Relaxed structures from a DFT study of these cases:
- the reaction BuSH → SBu* + H* (by S-H scission; BuSH = butanethiol) on wurtzite CoO(0001) with 5.7 bridging OH per nm² (a model of cobalt's native oxide)
- the reaction OH* + BuSH → SBu* + H2O (BuSH = butanethiol) on wurtzite CoO(0001) with 5.7 bridging OH per nm² (a model of cobalt's native oxide)
- butanethiol adsorbed on wurtzite CoO(0001) with 5.7 bridging OH per nm² (a model of cobalt's native oxide)

They can include metastable forms and reference structures, such as a clean host or a free molecule. Learned potentials proposed many of the starting structures, and made any amorphous part.

A slab (C4Co48H26O56S), relaxed in r2SCAN+rVV10 with the first 40 atoms held:
135
Lattice="12.7368 0 0 -6.3684 11.0304 0 0 0 30" pbc="T T F"
H 1.754 0.906 6.001
H 8.122 0.905 6.001
H 0.161 3.662 6
H 6.529 3.664 6.001
H -1.429 6.42 6.001
H 4.937 6.42 6.001
H -3.023 9.176 6.001
H 3.343 9.178 6.001
O 1.616 0.842 6.953
O 7.983 0.842 6.953
O 4.662 0.851 7.036
O 11.029 0.853 7.035
O 0.023 3.598 6.952
O 3.07 3.609 7.035
O 6.391 3.6 6.953
O 9.437 3.61 7.036
O -1.568 6.356 6.953
O 1.477 6.366 7.036
O 4.799 6.357 6.953
O 7.845 6.368 7.035
O -3.161 9.113 6.953
O -0.115 9.124 7.035
O 3.206 9.114 6.953
O 6.253 9.126 7.036
Co -0.131 1.685 7.573
Co 6.238 1.686 7.574
Co -1.722 4.443 7.574
Co 4.645 4.444 7.574
Co -3.314 7.199 7.574
Co 3.053 7.201 7.574
Co -4.906 9.958 7.574
Co 1.46 9.959 7.574
Co 3.228 1.888 7.74
Co 9.595 1.89 7.74
Co 1.635 4.645 7.739
Co 8.002 4.647 7.74
Co 0.044 7.403 7.741
Co 6.411 7.405 7.74
Co -1.55 10.16 7.74
Co 4.818 10.162 7.739
O 6.344 1.767 9.517
O -0.063 1.889 9.518
O 4.753 4.524 9.516
O -1.669 4.652 9.513
O 3.164 7.292 9.514
O -3.268 7.407 9.51
O 1.572 10.048 9.515
O -4.862 10.187 9.513
O 3.253 1.792 9.702
O 9.545 1.917 9.703
O 1.657 4.547 9.702
O 7.946 4.671 9.702
O 0.064 7.304 9.704
O 6.352 7.433 9.698
O -1.527 10.065 9.702
O 4.753 10.195 9.698
Co 7.953 0.865 10.131
Co 6.358 3.613 10.129
Co -0.066 3.74 10.137
Co 4.764 6.373 10.121
Co -1.664 6.501 10.133
Co 3.172 9.136 10.138
Co -3.259 9.261 10.112
Co 1.539 0.995 10.18
Co 4.823 0.87 10.413
Co 11.138 1.012 10.387
Co 3.235 3.617 10.416
Co 9.538 3.766 10.385
Co 1.65 6.381 10.393
Co 7.938 6.521 10.382
Co 0.055 9.141 10.392
Co 6.346 9.285 10.367
O 8.043 0.676 12.038
O 6.448 3.42 12.038
O 4.857 6.193 12.027
O -1.756 6.611 12.047
O 3.257 8.94 12.044
O -3.356 9.345 12.023
O 1.505 1.123 12.099
O -0.158 3.843 12.053
O 4.904 0.75 12.401
O 11.107 1.081 12.387
O 3.3 3.545 12.398
O 9.494 3.84 12.382
O 1.718 6.298 12.392
O 7.882 6.581 12.379
O 0.128 9.045 12.393
O 6.288 9.349 12.361
Co 9.385 1.919 12.84
Co 4.974 4.439 12.811
Co 7.771 4.665 12.848
Co -1.628 4.834 12.841
Co 6.178 7.441 12.846
Co -3.247 7.576 12.83
Co -1.618 9.88 12.842
Co -4.836 10.339 12.804
Co 6.56 1.665 12.858
Co -0.01 2.071 12.856
Co 1.589 4.396 12.876
Co -0.01 7.146 12.867
Co 3.386 7.192 12.854
Co 1.789 9.958 12.85
Co 4.585 10.194 12.855
Co 3.213 1.626 13.088
O 7.979 2.028 14.249
O -0.662 5.873 14.243
O -2.285 8.604 14.238
O 2.484 0.161 14.295
O 0.913 3.149 14.262
O 6.353 4.755 14.268
O 4.773 7.497 14.258
O 3.172 10.294 14.254
H 9.412 0.048 14.799
H 7.885 2.822 14.788
H -0.077 5.371 14.821
H 6.207 5.556 14.788
H -1.704 8.09 14.81
H 4.642 8.256 14.838
H -3.323 10.564 14.768
H 1.471 2.753 14.939
H -0.912 10.906 14.949
S 4.239 2.528 15.345
H 5.415 3.204 15.294
H 0.356 8.736 15.302
H 6.695 0.715 15.86
C 5.734 0.201 15.962
C 0.573 9.041 16.333
H 1.56 9.507 16.319
C 4.679 1.163 16.475
H 3.726 0.654 16.635
C -0.492 10 16.85
H 0.631 8.136 16.94
H -1.46 9.489 16.905
H 4.974 1.611 17.426
H -0.246 10.308 17.872

A slab (C4Co48H26O56S), relaxed in r2SCAN+rVV10 with the first 40 atoms held:
135
Lattice="12.7368 0 0 -6.3684 11.0304 0 0 0 30" pbc="T T F"
H 1.754 0.906 6.001
H 8.122 0.905 6.001
H 0.161 3.662 6
H 6.529 3.664 6.001
H -1.429 6.42 6.001
H 4.937 6.42 6.001
H -3.023 9.176 6.001
H 3.343 9.178 6.001
O 1.616 0.842 6.953
O 7.983 0.842 6.953
O 4.662 0.851 7.036
O 11.029 0.853 7.035
O 0.023 3.598 6.952
O 3.07 3.609 7.035
O 6.391 3.6 6.953
O 9.437 3.61 7.036
O -1.568 6.356 6.953
O 1.477 6.366 7.036
O 4.799 6.357 6.953
O 7.845 6.368 7.035
O -3.161 9.113 6.953
O -0.115 9.124 7.035
O 3.206 9.114 6.953
O 6.253 9.126 7.036
Co -0.131 1.685 7.573
Co 6.238 1.686 7.574
Co -1.722 4.443 7.574
Co 4.645 4.444 7.574
Co -3.314 7.199 7.574
Co 3.053 7.201 7.574
Co -4.906 9.958 7.574
Co 1.46 9.959 7.574
Co 3.228 1.888 7.74
Co 9.595 1.89 7.74
Co 1.635 4.645 7.739
Co 8.002 4.647 7.74
Co 0.044 7.403 7.741
Co 6.411 7.405 7.74
Co -1.55 10.16 7.74
Co 4.818 10.162 7.739
O 6.364 1.769 9.513
O -0.091 1.897 9.515
O 4.754 4.54 9.51
O -1.684 4.651 9.517
O 3.169 7.299 9.513
O -3.265 7.41 9.515
O 1.578 10.068 9.517
O -4.859 10.17 9.514
O 3.244 1.789 9.699
O 9.546 1.927 9.702
O 1.647 4.547 9.701
O 7.952 4.68 9.7
O 0.063 7.307 9.703
O 6.36 7.437 9.703
O -1.535 10.053 9.699
O 4.766 10.195 9.702
Co 1.513 0.987 10.127
Co 6.362 3.624 10.108
Co -0.082 3.743 10.139
Co 4.771 6.386 10.131
Co -1.664 6.495 10.138
Co 3.176 9.147 10.136
Co -3.262 9.255 10.142
Co 7.972 0.878 10.172
Co 4.836 0.866 10.368
Co 11.117 1.011 10.408
Co 3.237 3.629 10.379
Co 9.527 3.763 10.416
Co 1.653 6.387 10.383
Co 7.944 6.524 10.394
Co 0.062 9.149 10.381
Co 6.348 9.285 10.393
O 1.433 1.093 12.044
O 6.439 3.421 12.008
O 4.872 6.176 12.032
O 3.27 8.941 12.039
O 8.107 0.715 12.075
O -0.159 3.85 12.059
O -1.73 6.616 12.055
O -3.35 9.362 12.06
O 4.896 0.762 12.36
O 11.086 1.061 12.401
O 3.31 3.527 12.375
O 9.486 3.856 12.401
O 1.739 6.289 12.379
O 7.905 6.591 12.396
O 0.15 9.074 12.38
O 6.315 9.344 12.393
Co 3.181 1.628 12.848
Co 6.555 1.667 12.809
Co -0.046 2.062 12.827
Co 4.974 4.422 12.833
Co 7.758 4.664 12.839
Co 0.022 7.173 12.844
Co 3.403 7.193 12.845
Co -3.212 7.584 12.844
Co 1.59 4.39 12.851
Co -1.626 4.842 12.865
Co 6.191 7.429 12.862
Co -1.593 9.901 12.858
Co 1.814 9.983 12.852
Co 4.6 10.185 12.873
Co -4.818 10.349 12.852
Co 9.399 1.947 13.069
O 2.539 0.362 14.238
O 0.968 3.098 14.245
O -0.579 5.894 14.24
O -2.206 8.613 14.235
O 7.793 2.026 14.295
O 6.336 4.703 14.26
O 4.777 7.478 14.262
O 3.191 10.208 14.278
H 1.581 2.579 14.779
H 7.546 2.825 14.779
H 0.063 5.429 14.788
H 6.18 5.478 14.813
H -1.592 8.115 14.786
H 4.635 8.243 14.831
H -3.241 10.905 14.826
H 9.001 4.855 14.938
H 3.115 10.915 14.927
S 10.718 2.489 15.344
H -0.855 3.178 15.339
H 7.727 7.026 15.293
H -2.39 5.506 15.851
C 9.42 4.932 15.951
C 8.118 7.069 16.316
H -3.723 7.691 16.282
C 9.725 3.537 16.464
H 8.809 2.96 16.609
C 8.425 5.671 16.839
H 7.501 5.085 16.902
H 7.373 7.575 16.933
H 10.245 3.568 17.423
H 8.821 5.736 17.858

A slab (C4Co48H26O56S), relaxed in r2SCAN+rVV10 with the first 40 atoms held:
135
Lattice="12.7368 0 0 -6.3684 11.0304 0 0 0 30" pbc="T T F"
H 1.754 0.906 6.001
H 8.122 0.905 6.001
H 0.161 3.662 6
H 6.529 3.664 6.001
H -1.429 6.42 6.001
H 4.937 6.42 6.001
H -3.023 9.176 6.001
H 3.343 9.178 6.001
O 1.616 0.842 6.953
O 7.983 0.842 6.953
O 4.662 0.851 7.036
O 11.029 0.853 7.035
O 0.023 3.598 6.952
O 3.07 3.609 7.035
O 6.391 3.6 6.953
O 9.437 3.61 7.036
O -1.568 6.356 6.953
O 1.477 6.366 7.036
O 4.799 6.357 6.953
O 7.845 6.368 7.035
O -3.161 9.113 6.953
O -0.115 9.124 7.035
O 3.206 9.114 6.953
O 6.253 9.126 7.036
Co -0.131 1.685 7.573
Co 6.238 1.686 7.574
Co -1.722 4.443 7.574
Co 4.645 4.444 7.574
Co -3.314 7.199 7.574
Co 3.053 7.201 7.574
Co -4.906 9.958 7.574
Co 1.46 9.959 7.574
Co 3.228 1.888 7.74
Co 9.595 1.89 7.74
Co 1.635 4.645 7.739
Co 8.002 4.647 7.74
Co 0.044 7.403 7.741
Co 6.411 7.405 7.74
Co -1.55 10.16 7.74
Co 4.818 10.162 7.739
O 6.367 1.774 9.515
O -0.089 1.9 9.514
O 4.764 4.535 9.512
O -1.682 4.653 9.518
O 3.167 7.292 9.511
O -3.274 7.414 9.513
O 1.573 10.071 9.516
O -4.867 10.172 9.513
O 3.253 1.792 9.699
O 9.549 1.93 9.7
O 1.649 4.544 9.704
O 7.951 4.679 9.702
O 0.06 7.306 9.702
O 6.358 7.437 9.704
O -1.54 10.061 9.699
O 4.767 10.192 9.7
Co 1.519 0.993 10.117
Co 6.367 3.623 10.134
Co -0.082 3.744 10.145
Co 4.771 6.382 10.131
Co -1.671 6.501 10.13
Co 3.173 9.144 10.118
Co -3.267 9.26 10.135
Co 7.974 0.883 10.172
Co 4.843 0.871 10.378
Co 11.118 1.01 10.402
Co 3.244 3.631 10.383
Co 9.527 3.764 10.417
Co 1.648 6.384 10.383
Co 7.94 6.522 10.399
Co 0.054 9.15 10.372
Co 6.347 9.282 10.398
O 1.454 1.107 12.033
O 6.458 3.416 12.037
O 4.864 6.176 12.033
O -1.756 6.633 12.044
O 3.258 8.925 12.018
O 8.13 0.715 12.071
O -0.164 3.855 12.067
O -3.357 9.376 12.051
O 4.923 0.77 12.372
O 11.105 1.038 12.391
O 3.32 3.538 12.38
O 9.492 3.845 12.403
O 1.715 6.295 12.381
O 7.898 6.587 12.399
O 0.126 9.07 12.369
O 6.312 9.342 12.402
Co 3.202 1.635 12.841
Co 6.594 1.666 12.839
Co -0.035 2.056 12.819
Co 4.989 4.43 12.847
Co -1.637 4.856 12.841
Co -0.005 7.174 12.846
Co 3.386 7.184 12.838
Co -3.235 7.599 12.849
Co 1.796 9.967 12.814
Co -4.822 10.366 12.842
Co 1.591 4.396 12.85
Co 7.78 4.663 12.877
Co 6.183 7.422 12.871
Co -1.605 9.906 12.857
Co 4.58 10.159 12.858
Co 9.449 1.931 13.085
O 2.544 0.378 14.237
O 1.001 3.095 14.245
O -0.646 5.916 14.231
O -2.253 8.637 14.24
O 7.867 1.949 14.324
O 6.354 4.732 14.265
O 4.75 7.483 14.256
O 3.147 10.192 14.263
H 1.64 2.579 14.753
H -0.051 5.479 14.848
H 6.212 5.498 14.833
H -1.666 8.131 14.812
H 4.601 8.244 14.828
H -3.231 10.901 14.803
H 2.988 10.946 14.839
H 11.887 0.286 14.899
H 7.69 2.703 14.899
H -0.737 3.185 15.097
S 10.673 2.922 15.278
H 6.772 9.133 15.282
C 12.033 0.545 15.957
H 0.264 1.052 16.011
C 6.847 9.378 16.348
H 9.96 0.993 16.446
C 10.931 1.492 16.398
H -4.922 9.862 16.496
H 4.745 9.773 16.669
C 5.705 10.291 16.777
H 6.845 8.439 16.904
H 11.135 1.891 17.393
H 5.806 10.535 17.84

A slab (C4Co48H26O56S), relaxed in r2SCAN+rVV10 with the first 40 atoms held:
135
Lattice="12.7368 0 0 -6.3684 11.0304 0 0 0 30" pbc="T T F"
H 1.754 0.906 6.001
H 8.122 0.905 6.001
H 0.161 3.662 6
H 6.529 3.664 6.001
H -1.429 6.42 6.001
H 4.937 6.42 6.001
H -3.023 9.176 6.001
H 3.343 9.178 6.001
O 1.616 0.842 6.953
O 7.983 0.842 6.953
O 4.662 0.851 7.036
O 11.029 0.853 7.035
O 0.023 3.598 6.952
O 3.07 3.609 7.035
O 6.391 3.6 6.953
O 9.437 3.61 7.036
O -1.568 6.356 6.953
O 1.477 6.366 7.036
O 4.799 6.357 6.953
O 7.845 6.368 7.035
O -3.161 9.113 6.953
O -0.115 9.124 7.035
O 3.206 9.114 6.953
O 6.253 9.126 7.036
Co -0.131 1.685 7.573
Co 6.238 1.686 7.574
Co -1.722 4.443 7.574
Co 4.645 4.444 7.574
Co -3.314 7.199 7.574
Co 3.053 7.201 7.574
Co -4.906 9.958 7.574
Co 1.46 9.959 7.574
Co 3.228 1.888 7.74
Co 9.595 1.89 7.74
Co 1.635 4.645 7.739
Co 8.002 4.647 7.74
Co 0.044 7.403 7.741
Co 6.411 7.405 7.74
Co -1.55 10.16 7.74
Co 4.818 10.162 7.739
O 6.347 1.763 9.514
O -0.073 1.888 9.514
O 4.758 4.527 9.514
O -1.671 4.644 9.511
O 3.166 7.281 9.514
O -3.266 7.422 9.514
O 1.569 10.032 9.518
O -4.838 10.155 9.52
O 3.247 1.786 9.702
O 9.543 1.912 9.701
O 1.655 4.542 9.703
O 7.954 4.67 9.698
O 0.067 7.306 9.703
O 6.343 7.432 9.698
O -1.521 10.062 9.701
O 4.773 10.186 9.702
Co 7.954 0.851 10.118
Co 1.529 0.974 10.142
Co 6.364 3.612 10.116
Co -0.069 3.734 10.137
Co 4.765 6.369 10.141
Co -1.663 6.497 10.116
Co 3.182 9.129 10.119
Co -3.233 9.261 10.178
Co 4.827 0.858 10.413
Co 11.133 1.004 10.388
Co 3.241 3.619 10.394
Co 9.538 3.76 10.39
Co 1.647 6.378 10.393
Co 7.937 6.524 10.365
Co 0.045 9.138 10.417
Co 6.363 9.278 10.391
O 8.049 0.663 12.027
O 6.464 3.433 12.021
O 4.849 6.17 12.046
O -1.755 6.583 12.027
O 3.282 8.929 12.024
O 1.436 1.072 12.059
O -0.16 3.844 12.054
O -3.263 9.391 12.095
O 4.893 0.792 12.393
O 11.088 1.07 12.388
O 3.312 3.534 12.393
O 9.488 3.824 12.39
O 1.719 6.286 12.394
O 7.878 6.585 12.358
O 0.123 9.03 12.408
O 6.331 9.341 12.392
Co 6.57 1.678 12.8
Co 9.368 1.907 12.846
Co -0.033 2.065 12.844
Co 4.987 4.42 12.849
Co -1.637 4.822 12.843
Co -3.244 7.574 12.794
Co 1.798 9.929 12.812
Co 4.608 10.176 12.844
Co 3.182 1.633 12.879
Co 1.585 4.387 12.871
Co 7.779 4.68 12.851
Co -0.02 7.136 12.854
Co 3.382 7.187 12.853
Co 6.175 7.424 12.861
Co -4.782 10.329 12.856
Co -1.576 9.912 13.115
O 0.943 3.104 14.24
O -0.664 5.864 14.248
O 3.186 10.264 14.241
O 2.527 0.365 14.259
O 7.947 1.974 14.267
O 6.369 4.726 14.256
O 4.76 7.514 14.261
O -2.31 8.416 14.292
H 9.454 0.035 14.766
H 1.523 2.608 14.828
H 7.806 2.763 14.805
H -0.077 5.365 14.827
H 6.234 5.479 14.843
H -1.764 7.786 14.777
H 4.634 8.292 14.816
H -3.301 10.989 14.945
H 0.914 8.712 15.012
H 6.963 0.438 15.14
S -0.47 10.647 15.359
C 0.435 9.155 15.892
H -0.34 8.466 16.233
H 2.731 7.806 16.317
H 2.139 10.201 16.668
C 1.46 9.403 16.981
C 2.271 8.14 17.255
H 1.598 7.335 17.572
H 0.961 9.745 17.894
H 4.05 9.135 17.988
C 3.351 8.358 18.305
H 3.923 7.446 18.484
H 2.916 8.673 19.256

A slab (C4Co48H26O56S), relaxed in r2SCAN+rVV10 with the first 40 atoms held:
135
Lattice="12.7368 0 0 -6.3684 11.0304 0 0 0 30" pbc="T T F"
H 1.754 0.906 6.001
H 8.122 0.905 6.001
H 0.161 3.662 6
H 6.529 3.664 6.001
H -1.429 6.42 6.001
H 4.937 6.42 6.001
H -3.023 9.176 6.001
H 3.343 9.178 6.001
O 1.616 0.842 6.953
O 7.983 0.842 6.953
O 4.662 0.851 7.036
O 11.029 0.853 7.035
O 0.023 3.598 6.952
O 3.07 3.609 7.035
O 6.391 3.6 6.953
O 9.437 3.61 7.036
O -1.568 6.356 6.953
O 1.477 6.366 7.036
O 4.799 6.357 6.953
O 7.845 6.368 7.035
O -3.161 9.113 6.953
O -0.115 9.124 7.035
O 3.206 9.114 6.953
O 6.253 9.126 7.036
Co -0.131 1.685 7.573
Co 6.238 1.686 7.574
Co -1.722 4.443 7.574
Co 4.645 4.444 7.574
Co -3.314 7.199 7.574
Co 3.053 7.201 7.574
Co -4.906 9.958 7.574
Co 1.46 9.959 7.574
Co 3.228 1.888 7.74
Co 9.595 1.89 7.74
Co 1.635 4.645 7.739
Co 8.002 4.647 7.74
Co 0.044 7.403 7.741
Co 6.411 7.405 7.74
Co -1.55 10.16 7.74
Co 4.818 10.162 7.739
O 6.347 1.774 9.518
O -0.074 1.893 9.514
O 4.761 4.524 9.514
O -1.677 4.657 9.513
O 3.166 7.286 9.514
O -3.264 7.413 9.511
O 1.574 10.048 9.514
O -4.856 10.178 9.512
O 3.252 1.791 9.702
O 9.538 1.917 9.701
O 1.653 4.549 9.701
O 7.944 4.672 9.704
O 0.065 7.305 9.705
O 6.356 7.434 9.699
O -1.524 10.068 9.705
O 4.761 10.191 9.698
Co 7.949 0.864 10.138
Co -0.073 3.743 10.129
Co 4.771 6.371 10.122
Co -1.663 6.504 10.138
Co 3.175 9.135 10.129
Co -3.253 9.262 10.128
Co 1.531 0.991 10.152
Co 6.36 3.615 10.153
Co 4.83 0.873 10.41
Co 11.128 1.009 10.381
Co 3.237 3.625 10.397
Co 9.534 3.765 10.387
Co 1.65 6.382 10.398
Co 7.944 6.523 10.385
Co 0.058 9.141 10.394
Co 6.352 9.284 10.376
O 8.038 0.664 12.041
O -0.166 3.846 12.044
O 4.872 6.18 12.026
O 3.269 8.935 12.032
O -3.341 9.364 12.042
O 1.469 1.114 12.068
O 6.447 3.414 12.06
O -1.75 6.613 12.053
O 4.902 0.772 12.406
O 11.084 1.069 12.379
O 3.296 3.552 12.38
O 9.493 3.83 12.385
O 1.723 6.294 12.398
O 7.909 6.59 12.38
O 0.132 9.046 12.394
O 6.305 9.355 12.371
Co -0.043 2.064 12.828
Co -1.636 4.832 12.838
Co 3.402 7.186 12.831
Co 6.194 7.437 12.831
Co -3.224 7.595 12.844
Co -4.821 10.352 12.821
Co 6.567 1.663 12.887
Co 9.37 1.912 12.856
Co 1.574 4.387 12.871
Co 4.971 4.434 12.859
Co 7.777 4.667 12.856
Co -0.005 7.148 12.877
Co -1.597 9.907 12.862
Co 1.799 9.945 12.851
Co 4.59 10.185 12.855
Co 3.191 1.658 12.972
O 0.911 3.092 14.24
O -0.651 5.852 14.238
O 4.788 7.51 14.248
O -2.248 8.632 14.244
O 2.518 0.264 14.27
O 7.976 1.968 14.266
O 6.368 4.821 14.257
O 3.178 10.245 14.259
H 6.243 5.654 14.73
H 1.493 2.603 14.832
H -0.065 5.351 14.816
H -1.667 8.145 14.838
H 4.645 8.292 14.794
H -3.273 10.71 14.779
H 3.034 11.01 14.828
H 7.851 2.702 14.877
H 3.409 5.161 14.971
H 2.164 7.352 15.305
S 4.595 2.479 15.478
H 3.531 1.777 15.908
H 2.259 4.374 16.046
C 3.222 4.896 16.022
C 2.025 7.098 16.362
C 4.328 3.973 16.501
H 5.293 4.479 16.473
H 1.045 6.623 16.464
C 3.139 6.178 16.843
H 4.1 6.699 16.779
H 2.003 8.034 16.921
H 4.154 3.636 17.524
H 2.984 5.927 17.898

A slab (C4Co48H26O56S, net moment 4 μB), relaxed in r2SCAN+rVV10 with the first 40 atoms held:
135
Lattice="12.7368 0 0 -6.3684 11.0304 0 0 0 30" pbc="T T F"
H 1.754 0.906 6.001
H 8.122 0.905 6.001
H 0.161 3.662 6
H 6.529 3.664 6.001
H -1.429 6.42 6.001
H 4.937 6.42 6.001
H -3.023 9.176 6.001
H 3.343 9.178 6.001
O 1.616 0.842 6.953
O 7.983 0.842 6.953
O 4.662 0.851 7.036
O 11.029 0.853 7.035
O 0.023 3.598 6.952
O 3.07 3.609 7.035
O 6.391 3.6 6.953
O 9.437 3.61 7.036
O -1.568 6.356 6.953
O 1.477 6.366 7.036
O 4.799 6.357 6.953
O 7.845 6.368 7.035
O -3.161 9.113 6.953
O -0.115 9.124 7.035
O 3.206 9.114 6.953
O 6.253 9.126 7.036
Co -0.131 1.685 7.573
Co 6.238 1.686 7.574
Co -1.722 4.443 7.574
Co 4.645 4.444 7.574
Co -3.314 7.199 7.574
Co 3.053 7.201 7.574
Co -4.906 9.958 7.574
Co 1.46 9.959 7.574
Co 3.228 1.888 7.74
Co 9.595 1.89 7.74
Co 1.635 4.645 7.739
Co 8.002 4.647 7.74
Co 0.044 7.403 7.741
Co 6.411 7.405 7.74
Co -1.55 10.16 7.74
Co 4.818 10.162 7.739
O 6.368 1.78 9.501
O -0.075 1.884 9.515
O 4.777 4.517 9.514
O -1.667 4.662 9.501
O 3.177 7.314 9.521
O -3.285 7.402 9.514
O 1.56 10.091 9.527
O -4.853 10.166 9.519
O 3.216 1.793 9.682
O 9.512 1.889 9.703
O 1.651 4.559 9.692
O 7.914 4.654 9.694
O 0.061 7.315 9.694
O 6.345 7.406 9.701
O -1.534 10.054 9.679
O 4.752 10.17 9.703
Co -0.068 3.743 10.119
Co -1.664 6.511 10.118
Co -3.243 9.253 10.14
Co 1.518 0.977 10.154
Co 6.355 3.595 10.164
Co 4.755 6.359 10.162
Co 3.138 9.16 10.178
Co 4.826 0.873 10.321
Co 7.922 0.87 10.263
Co 9.53 3.759 10.345
Co 11.116 0.995 10.37
Co 3.235 3.631 10.383
Co 1.651 6.399 10.384
Co 7.931 6.491 10.404
Co 0.055 9.155 10.411
Co 6.348 9.259 10.371
O 6.435 3.344 12.025
O -0.151 3.833 12.03
O -1.755 6.606 12.023
O -3.283 9.352 12.048
O 1.462 1.081 12.059
O 4.818 6.099 12.057
O 3.163 9.015 12.085
O 4.936 0.805 12.234
O 7.887 0.81 12.167
O 3.299 3.514 12.347
O 9.533 3.86 12.308
O 11.079 1.077 12.367
O 1.724 6.286 12.374
O 7.897 6.511 12.385
O 0.12 9.028 12.366
O 6.34 9.317 12.361
Co 9.348 1.958 12.776
Co -0.026 2.063 12.824
Co 1.598 4.38 12.846
Co -1.618 4.833 12.81
Co -0.007 7.153 12.848
Co 3.381 7.227 12.807
Co 6.176 7.37 12.809
Co -3.253 7.564 12.795
Co 4.624 10.18 12.826
Co -4.776 10.329 12.814
Co 3.296 1.606 12.869
Co 4.996 4.309 12.924
Co 7.768 4.562 13.009
Co -1.582 9.908 13.052
Co 1.733 10.051 13.077
Co 6.357 1.763 13.152
H 5.276 2.488 13.946
O 7.869 2.639 14.028
O 2.595 0.323 14.204
O 0.949 3.095 14.221
O -0.642 5.849 14.207
O 4.761 7.541 14.208
O 6.27 4.928 14.287
O -2.354 8.498 14.27
O 3.338 10.271 14.309
S 6.372 0.003 14.482
H 6.041 5.781 14.68
H 4.628 8.337 14.739
H 1.548 2.597 14.789
H -0.059 5.348 14.789
H -1.788 7.969 14.845
H -3.226 10.91 14.861
H 7.742 2.787 14.969
H 3.335 10.983 14.956
H 4.659 1.716 15.933
C 6.366 0.455 16.246
H 7.185 1.164 16.387
C 5.038 1.041 16.708
H 4.313 0.228 16.809
H 0.25 10.584 16.809
H 5.51 3.736 17.078
H 6.98 2.949 17.644
C 5.927 3.12 17.879
C 5.151 1.815 18.022
H 4.141 2.036 18.378
H 5.613 1.183 18.789
H 5.899 3.7 18.803

A slab (C4Co48H26O56S), relaxed in r2SCAN+rVV10 with the first 40 atoms held:
135
Lattice="12.7368 0 0 -6.3684 11.0304 0 0 0 30" pbc="T T F"
H 1.754 0.906 6.001
H 8.122 0.905 6.001
H 0.161 3.662 6
H 6.529 3.664 6.001
H -1.429 6.42 6.001
H 4.937 6.42 6.001
H -3.023 9.176 6.001
H 3.343 9.178 6.001
O 1.616 0.842 6.953
O 7.983 0.842 6.953
O 4.662 0.851 7.036
O 11.029 0.853 7.035
O 0.023 3.598 6.952
O 3.07 3.609 7.035
O 6.391 3.6 6.953
O 9.437 3.61 7.036
O -1.568 6.356 6.953
O 1.477 6.366 7.036
O 4.799 6.357 6.953
O 7.845 6.368 7.035
O -3.161 9.113 6.953
O -0.115 9.124 7.035
O 3.206 9.114 6.953
O 6.253 9.126 7.036
Co -0.131 1.685 7.573
Co 6.238 1.686 7.574
Co -1.722 4.443 7.574
Co 4.645 4.444 7.574
Co -3.314 7.199 7.574
Co 3.053 7.201 7.574
Co -4.906 9.958 7.574
Co 1.46 9.959 7.574
Co 3.228 1.888 7.74
Co 9.595 1.89 7.74
Co 1.635 4.645 7.739
Co 8.002 4.647 7.74
Co 0.044 7.403 7.741
Co 6.411 7.405 7.74
Co -1.55 10.16 7.74
Co 4.818 10.162 7.739
O 6.378 1.809 9.493
O -0.066 1.868 9.525
O 4.765 4.544 9.512
O -1.61 4.595 9.534
O 3.144 7.282 9.518
O -3.249 7.385 9.518
O 1.552 10.037 9.514
O -4.857 10.145 9.523
O 3.228 1.806 9.692
O 9.528 1.918 9.686
O 1.629 4.57 9.729
O 7.981 4.676 9.702
O 0.037 7.333 9.698
O 6.347 7.423 9.706
O -1.56 10.058 9.691
O 4.765 10.155 9.693
Co 7.951 0.854 10.119
Co 6.377 3.646 10.125
Co 4.75 6.388 10.149
Co -1.646 6.457 10.128
Co 3.16 9.132 10.13
Co 1.528 0.954 10.155
Co -0.039 3.679 10.25
Co -3.258 9.233 10.159
Co 4.846 0.884 10.304
Co 11.106 0.98 10.34
Co 3.237 3.646 10.364
Co 9.56 3.752 10.393
Co 1.607 6.424 10.418
Co 7.941 6.52 10.383
Co 0.022 9.159 10.419
Co 6.347 9.266 10.412
O 8.031 0.66 12.015
O 6.474 3.448 12.025
O -1.724 6.475 12.042
O 3.246 8.951 12.032
O 1.533 1.051 12.079
O 4.794 6.188 12.055
O -3.355 9.276 12.078
O -0.009 3.66 12.213
O 4.957 0.82 12.257
O 11.005 1.023 12.302
O 3.33 3.549 12.37
O 9.518 3.808 12.39
O 1.583 6.408 12.414
O 7.86 6.573 12.385
O 0.044 9.122 12.396
O 6.304 9.343 12.413
Co 3.254 1.649 12.771
Co 6.579 1.691 12.818
Co 1.68 4.491 12.806
Co -1.549 4.726 12.815
Co -3.215 7.497 12.758
Co 1.747 9.941 12.824
Co -0.063 1.842 12.905
Co 9.349 1.888 12.851
Co 5.004 4.444 12.853
Co 7.807 4.663 12.864
Co 3.311 7.212 12.857
Co 6.143 7.425 12.871
Co 4.573 10.165 12.906
Co -4.803 10.3 12.919
Co -1.676 10.025 12.987
Co -0.146 7.269 13.061
O 3.147 0.034 14.065
O -1.869 8.23 14.104
O 7.926 1.98 14.249
O 4.714 7.515 14.248
O 6.382 4.726 14.261
O -0.59 5.643 14.349
O 3.099 10.259 14.257
H 9.278 0.004 14.799
H 7.77 2.754 14.803
O 1.525 4.293 14.833
H 10.802 2.913 14.904
H 0.662 4.809 14.894
H 6.247 5.468 14.861
H 4.588 8.257 14.851
H 2.905 0.223 14.979
S 0.428 1.143 14.993
H 1.295 3.364 15.046
H -1.206 6.037 14.975
H -2.048 8.418 15.03
H 9.021 4.521 15.577
H 10.98 0.587 15.845
C 11.088 2.746 15.956
C 11.707 1.367 16.082
H -0.894 3.508 16.181
H 9.115 2.197 16.605
C 9.269 4.351 16.632
C 9.864 2.962 16.834
H -2.756 5.126 16.929
H -0.686 1.194 17.105
H 8.356 4.495 17.212
H 10.137 2.826 17.886
